Relaxed structures: amorphous Ta72Hf18Al10 oxide

A learned potential made each cell by melting and quenching, and DFT then relaxed it at 0 K.

A cell of the glass, with its volume free (Al3Hf5O67Ta21), relaxed in r2SCAN+rVV10:
96
Lattice="10.8768 0 0 0 10.8768 0 0 0 10.8768" pbc="T T T"
O 7.587 7.041 0.013
O 5.799 0.277 0.127
O 8.471 10.302 0.14
O 2.107 2.955 0.166
Ta 5.003 9.247 0.21
O 7.969 1.821 0.504
O 10.302 8.094 0.466
O 2.512 7.079 0.641
Ta 3.926 2.945 0.692
Ta 0.361 3.453 0.935
O 0.533 5.279 0.956
Ta 3.984 6.115 1.111
Hf 8.51 8.467 1.068
O 6.491 9.144 1.338
O 10.632 1.25 1.549
O 3.719 9.628 1.452
Ta 7.231 0.339 1.558
Ta 7.662 3.501 1.589
O 3.71 1.5 1.793
O 3.265 4.504 1.833
O 5.631 3.068 1.91
O 9.464 3.695 1.855
O 8.456 10.135 2.602
O 4.585 6.946 2.684
O 5.731 0.253 2.844
O 7.192 5.091 2.757
Al 3.736 10.839 2.791
O 1.153 2.988 2.859
O 8.704 7.515 2.863
O 7.486 1.962 2.957
O 2.031 0.183 3.216
Ta 0.394 0.888 3.279
Ta 5.545 2.219 3.787
O 2.462 5.836 3.892
O 10.572 10.091 3.866
O 4.144 3.534 4.018
Ta 2.285 3.942 4.04
Ta 8.255 5.996 4.002
O 4.106 9.282 4.019
O 9.454 4.666 4.221
Ta 3.534 7.37 4.278
O 4.264 0.897 4.448
O 6.956 9.103 4.407
Ta 8.893 9.239 4.367
O 10.698 1.812 4.94
O 1.899 8.118 5.044
Ta 5.549 10.2 4.978
O 9.207 7.505 5.218
O 2.355 2.344 5.304
O 6.277 3.414 5.281
O 6.527 1 5.371
Al 10.135 3.573 5.44
O 0.929 4.353 5.426
O 4.628 6.648 5.536
O 7.366 5.9 5.749
O 8.88 10.396 5.812
O 8.936 2.481 6.376
Hf 5.501 5.08 6.591
O 5.375 9.348 6.577
Hf 10.326 0.572 6.748
Ta 7.136 2.333 6.752
O 9.803 4.812 6.815
O 3.943 3.924 6.916
Ta 1.478 8.159 6.88
Ta 2.793 2.386 7.062
Ta 8.768 6.686 7.118
O 2.148 6.332 7.159
O 0.29 9.677 7.165
O 10.6 7.133 7.361
O 2.869 9.262 7.387
O 4.193 1.129 7.512
Ta 0.718 5.136 7.513
O 7.751 8.187 7.514
O 1.514 0.898 7.642
O 6.599 3.83 7.765
Al 6.032 8.341 7.844
O 1.491 3.465 7.951
O 6.782 1.076 8.154
O 5.643 6.554 8.155
O 9.498 0.861 8.439
O 8.084 5.824 8.659
Ta 1.836 10.226 8.896
Ta 5.183 0.654 9.081
O 1.405 8.336 9.177
O 5.685 9.466 9.162
O 0.37 5.533 9.272
O 3.503 10.52 9.78
O 4.653 2.283 9.892
Ta 6.598 5.849 9.912
O 0.601 10.788 10.152
O 10.349 2.863 10.305
Hf 9.753 0.926 10.381
Hf 0.755 6.943 10.603
O 4.841 4.871 10.723
O 5.088 7.322 10.74
O 7.333 4.346 10.799

A cell of the glass, with its volume free (Al3Hf6O69Ta21), relaxed in r2SCAN+rVV10:
99
Lattice="11.1155 0 0 0 11.1155 0 0 0 11.1155" pbc="T T T"
Ta 10.789 10.865 0.087
O 6.685 0.676 0.227
O 1.526 2.394 0.194
Hf 3.278 10.104 0.176
Ta 2.3 5.939 0.398
O 1.6 7.898 0.448
O 3.976 0.847 0.513
O 5.027 9.078 0.553
O 1.464 10.853 0.626
Al 3.131 2.694 0.789
O 6.163 3.202 0.899
O 9.283 6.966 0.982
O 10.379 9.291 1.099
O 8.433 4.391 1.225
O 0.584 5.804 1.235
O 6.707 6.897 1.257
Ta 5.578 1.51 1.506
O 2.779 4.384 1.459
O 3.794 6.728 1.473
O 9.95 0.706 1.587
Ta 0.093 7.638 1.556
Ta 5.213 7.855 1.932
O 3.135 9.336 2.142
O 4.013 2.489 2.322
Ta 8.397 5.874 2.403
O 6.254 0.905 3.114
Al 2.923 3.802 3.193
O 0.891 8.025 3.221
O 9.972 5.505 3.253
Ta 10.194 0.629 3.435
O 1.523 2.812 3.517
O 7.137 4.775 3.547
O 8.077 7.489 3.525
O 5.754 9.12 3.482
Ta 2.34 9.87 3.716
O 1.782 5.332 3.83
O 0.767 10.945 3.752
O 9.859 2.364 3.894
O 5.412 6.775 3.89
Hf 0.018 3.95 4.02
O 3.641 11.093 4.127
O 4.21 4.226 4.345
O 9.077 10.67 4.427
Hf 5.589 10.919 4.667
Ta 5.778 5.047 4.767
Ta 1.667 6.847 4.93
Ta 6.885 7.912 4.864
O 2.678 8.526 5.005
O 11.111 6.953 5.603
O 6.814 9.637 5.635
O 6.937 1.071 5.793
O 10.885 4.053 5.874
O 6.32 6.494 6.129
O 8.526 8.003 6.093
O 6.405 3.981 6.31
O 2.535 6.093 6.442
Hf 8.725 10.091 6.424
O 4.629 10.74 6.499
Ta 6.92 2.295 7.147
O 10.53 9.27 7.104
O 9.721 0.575 7.193
O 2.024 10.851 7.16
Hf 10.003 7.227 7.316
O 8.7 2.992 7.441
Al 10.036 4.279 7.358
O 8.729 5.58 7.37
O 4.969 1.942 7.618
Ta 3.776 0.119 8.032
O 2.473 3.91 8.039
O 0.081 5.621 7.993
O 1.362 7.767 8.016
O 4.684 5.219 8.076
Hf 6.741 5.623 8.073
O 7.702 9.888 8.134
Ta 1.035 9.573 8.187
Ta 1.974 5.851 8.292
O 10.859 3.111 8.488
O 7.45 1.25 8.69
Ta 4.314 3.467 8.665
Ta 9.558 1.558 8.757
O 2.885 1.692 8.885
O 6.393 3.635 9.017
O 6.658 7.318 9.079
O 9.447 7.601 9.283
O 2.798 9.914 9.3
O 5.203 10.732 9.29
Ta 1.371 2.789 9.515
O 0.206 1.089 9.621
Ta 7.094 10.643 9.748
O 2.981 6.534 9.764
O 0.109 9.606 9.765
O 7.836 5.417 10.016
O 9.115 0.095 10.066
O 1.4 4.726 10.069
O 8.967 2.705 10.315
Ta 8.035 7.414 10.428
O 3.94 3.449 10.463
Ta 7.564 3.719 10.814
O 7.601 9.186 10.879

A cell of the glass, with its volume free (Al3Hf5O72Ta23), relaxed in r2SCAN+rVV10:
103
Lattice="11.5599 0 0 0 11.5599 0 0 0 11.5599" pbc="T T T"
O 10.798 10.844 0.065
O 2.744 3.246 0.217
O 3.641 7.976 0.389
O 1.15 8.482 0.383
O 1.494 5.599 0.477
Ta 4.708 3.454 0.617
Ta 5.548 11.398 0.592
O 11.4 3.313 0.829
Ta 9.173 11.48 0.81
Al 1.41 4.021 1.136
O 4.648 5.212 1.133
O 7.241 0.261 1.218
Hf 2.811 9.586 1.222
O 2.205 1.267 1.728
Ta 6.199 6.443 1.705
O 4.459 10.617 1.858
O 9.926 1.191 2.056
O 7.776 7.565 2.062
O 7.081 4.915 2.183
O 9.2 10.068 2.186
O 5.264 2.759 2.28
O 1.759 3.859 2.846
O 0.281 6.389 2.903
O 2.129 9.439 3.008
Al 6.647 3.521 3.169
O 5.157 6.968 3.195
Ta 8.563 8.714 3.309
Ta 2.12 1.903 3.467
O 8.211 2.816 3.483
Ta 9.989 2.286 3.631
O 0.429 1.543 3.89
O 6.912 9.071 4.018
O 10.897 3.915 4.078
Ta 0.851 5.296 4.101
O 3.081 0.367 4.218
O 9.41 7.364 4.483
O 5.828 4.018 4.639
O 2.582 6.099 4.577
Ta 2.58 10.183 4.669
O 2.944 3.025 4.948
O 9.68 1.072 5.006
Hf 4.338 6.988 4.979
O 3.874 8.913 5.116
O 8.997 9.898 5.116
O 0.727 9.963 5.066
Ta 4.484 3.504 5.832
O 0.05 6.075 5.83
Al 7.2 9.102 5.77
O 5.288 1.729 6.076
O 6.122 7.66 6.136
O 6.952 10.782 6.244
Ta 9.732 6.91 6.273
Ta 9.042 11.394 6.301
O 4.471 5.443 6.41
O 8.302 5.776 6.728
O 2.424 10.751 6.692
O 8.025 1.374 6.917
Ta 0.514 9.859 6.948
O 1.865 8.18 7.007
O 8.341 8.24 6.99
O 10.928 8.348 6.98
O 10.806 11.235 7.034
Ta 6.268 0.741 7.278
Ta 0.959 6.712 7.632
O 4.117 3.401 7.73
Ta 6.931 6.861 7.77
O 2.27 5.426 7.934
O 5 10.986 7.951
O 10.64 6.157 8.079
O 8.585 10.696 8.217
O 6.343 4.944 8.324
O 5.039 6.964 8.391
Ta 4.159 5.186 8.486
Ta 3.216 10.692 8.471
O 1.129 10.289 8.783
O 6.403 1.78 8.923
O 6.632 8.618 8.925
O 8.317 6.961 9.228
O 3.049 0.723 9.356
Ta 8.476 9.279 9.381
O 1.048 7.336 9.513
O 3.399 9.124 9.472
O 10.809 3.917 9.561
O 10.304 8.882 9.631
Ta 6.62 3.485 9.677
Ta 9.68 5.587 9.702
O 8.317 4.212 9.978
O 4.774 4.084 10.087
O 3.549 6.285 10.074
Hf 5.038 8.101 10.189
O 0.608 1.525 10.351
Hf 0.314 9.662 10.539
Ta 10.737 2.567 10.824
O 5.456 10.041 10.933
O 9.242 1.447 11.041
O 8.29 10.184 10.966
Ta 2.101 6.99 11.087
Hf 2.404 1.229 11.204
O 10.29 6.216 11.198
O 6.167 7.041 11.447
O 2.033 10.825 11.447
O 6.504 3.118 11.519
O 4.506 1.305 11.551

A cell of the glass, with its volume free (Al3Hf5O72Ta23), relaxed in r2SCAN+rVV10:
103
Lattice="11.1231 0 0 0 11.1231 0 0 0 11.1231" pbc="T T T"
O 10.8 6.685 0.025
O 3.638 4.201 0.131
O 5.273 6.757 0.056
O 10.685 10.662 0.223
O 10.013 1.76 0.393
Ta 10.965 8.711 0.466
Ta 9.085 3.595 0.645
O 3.872 9.115 0.899
Ta 3.865 5.884 1.024
Ta 6.888 6.486 1.011
Ta 6.455 1.389 1.055
O 4.957 0.261 1.232
O 7.819 11.097 1.258
O 10.693 4.318 1.366
O 7.99 4.911 1.377
O 5.618 2.886 1.713
O 0.979 7.818 1.827
Ta 9.572 0.141 1.854
O 8.345 2.276 2.087
O 2.138 5.312 2.07
O 5.61 5.437 2.11
Ta 0.225 5.984 2.068
O 7.374 7.81 2.18
O 9.833 9.385 2.21
O 1.882 10.418 2.189
O 1.737 2.657 2.489
O 3.805 7.148 2.515
O 9.778 6.676 2.742
Ta 3.106 8.867 2.691
O 10.916 1.114 2.798
Al 5.594 3.962 3.053
Ta 1.6 0.783 3.246
O 6.4 1.005 3.395
O 3.449 1.243 3.626
Ta 2.13 4.033 3.622
O 4.343 9.891 3.653
O 4.046 4.107 3.839
Hf 8.695 8.073 3.759
O 8.866 0.295 3.905
O 0.471 5.116 3.895
Ta 8.312 2.245 3.997
O 6.858 3.535 4.217
O 9.701 3.377 4.328
O 2.147 8.134 4.277
Ta 4.947 0.545 4.432
O 7.042 8.458 4.934
O 1.3 11.055 4.88
O 9.685 9.301 5.082
O 2.134 2.978 5.225
O 9.235 6.782 5.298
Hf 10.163 4.958 5.598
O 2.883 5.479 5.626
O 4.926 2.214 5.675
O 7.802 1.542 5.779
Ta 9.013 10.951 5.936
Ta 2.364 7.31 5.956
O 4.222 7.962 5.993
O 5.225 10.683 6.048
O 0.517 6.523 6.133
Ta 3.695 3.758 6.162
O 10.496 0.949 6.304
Ta 5.814 8.91 6.286
Ta 6.765 3.256 6.44
O 8.322 4.216 6.361
O 5.413 4.595 6.486
O 1.183 8.927 6.618
Hf 10.277 7.961 6.723
Ta 0.862 10.812 6.733
O 0.077 3.689 6.82
O 7.653 10.285 7.079
O 2.51 0.403 7.245
O 10.155 9.967 7.386
O 3.236 3.568 7.946
O 9.8 5.505 7.914
O 2.676 7.182 7.989
O 6.177 8.519 8.042
O 6.724 2.476 8.105
O 8.671 7.721 8.072
Ta 10.673 3.869 8.564
O 11.062 7.476 8.627
O 9.47 2.312 8.764
O 0.787 0.035 8.943
Al 2.638 0.224 8.99
Hf 7.83 9.332 8.991
O 1.127 5.024 9.295
Al 7.465 1.589 9.393
Ta 1.601 6.995 9.434
O 3.796 10.125 9.393
O 8.651 0.159 9.468
Ta 9.445 6.613 9.561
O 0.605 2.579 9.694
Ta 10.456 0.934 9.825
Hf 2.571 3.366 9.824
O 3.035 1.532 10.028
O 9.482 4.592 10.142
O 6.102 0.739 10.266
O 7.779 6.563 10.426
O 9.401 8.569 10.362
O 1.234 8.764 10.374
O 6.536 9.226 10.539
O 7.59 2.598 10.844
O 2.69 6.701 10.935
Ta 4.944 10.145 10.857

A cell of the glass, with its volume free (Al3Hf6O69Ta21), relaxed in r2SCAN+rVV10:
99
Lattice="10.8096 0 0 0 10.8096 0 0 0 10.8096" pbc="T T T"
O 8.708 9.831 0.019
Ta 4.606 6.141 0.229
O 0.718 8.999 0.229
O 6.033 9.54 0.158
O 2.777 4.955 0.284
O 10.49 1.043 0.478
O 3.507 1.789 0.693
Ta 4.861 0.02 0.902
Al 2.238 8.51 0.942
O 5.051 4.47 0.997
O 7.529 2.753 1.209
O 8.623 7.432 1.192
Ta 3.351 3.497 1.478
O 3.492 9.629 1.646
O 4.211 6.943 1.916
O 9.986 3.07 2.302
O 7.922 5.063 2.339
O 1.653 0.32 2.439
Ta 0.041 1.209 2.376
O 1.677 3.624 2.379
O 5.605 0.44 2.548
O 1.655 7.912 2.483
Ta 8.166 3.273 2.942
O 6.648 7.493 2.904
Ta 8.413 6.732 3.029
O 10.452 5.852 3.148
O 9.745 10.8 3.117
O 4.18 3.258 3.218
Ta 4.967 7.17 3.642
O 7.585 1.601 3.711
O 9.732 8.067 3.719
Ta 0.43 4.122 3.826
Hf 2.617 9.965 3.768
Ta 0.749 7.32 4.027
O 0.463 2.091 4.086
O 7.49 9.605 4.054
O 4.792 5.533 4.34
Ta 6.403 0.259 4.37
O 6.853 3.869 4.395
O 1.761 5.604 4.423
O 3.364 8.02 4.405
O 9.383 3.941 4.54
O 0.896 9.234 4.607
O 4.639 10.187 4.66
Hf 9.392 9.756 4.839
O 2.591 0.798 4.928
Ta 5.042 3.603 4.9
O 8.081 6.29 4.869
O 5.185 1.757 5.365
O 5.735 7.87 5.469
O 1.102 3.731 5.685
O 10.334 0.406 5.91
O 0.212 6.98 5.947
O 7.833 0.128 6.043
Hf 1.092 1.695 5.99
Hf 8.078 4.643 6.097
Al 3.901 0.441 6.171
Al 2.173 5.093 6.23
O 3.715 4.075 6.359
Ta 3.895 8.164 6.426
O 6.099 4.265 6.632
O 8.9 8.416 6.563
O 2.902 6.658 6.718
O 2.924 9.678 6.653
O 8.376 2.793 6.788
Ta 6.968 7.965 7.003
O 5.253 0.002 7.229
Ta 8.974 1.09 7.279
O 2.697 1.395 7.33
O 7.459 6.292 7.442
O 9.751 5.136 7.52
O 10.727 2.15 7.636
Ta 10.033 7.031 7.578
O 5.146 8.006 7.844
O 1.689 4.803 8.01
Ta 4.877 4.2 8.123
O 0.832 7.376 8.536
O 9.728 10.56 8.481
O 7.206 9.067 8.603
O 7.522 1.207 8.722
O 4.256 2.653 8.813
Hf 10.803 3.703 8.935
Hf 5.986 10.647 8.976
O 4.098 5.646 9.072
Ta 2.698 1.355 9.267
O 6.434 4.045 9.295
O 9.064 7.474 9.266
O 1.373 0.084 9.356
Ta 1.873 6.039 9.495
O 1.549 2.744 9.822
O 9.123 3.086 9.776
O 4.02 10.761 9.791
Ta 7.345 2.635 10.149
O 0.349 5.32 10.187
Ta 10.499 10.319 10.215
O 2.958 7.421 10.527
Ta 7.827 8.187 10.508
O 5.982 1.29 10.584
O 6.23 6.924 10.572
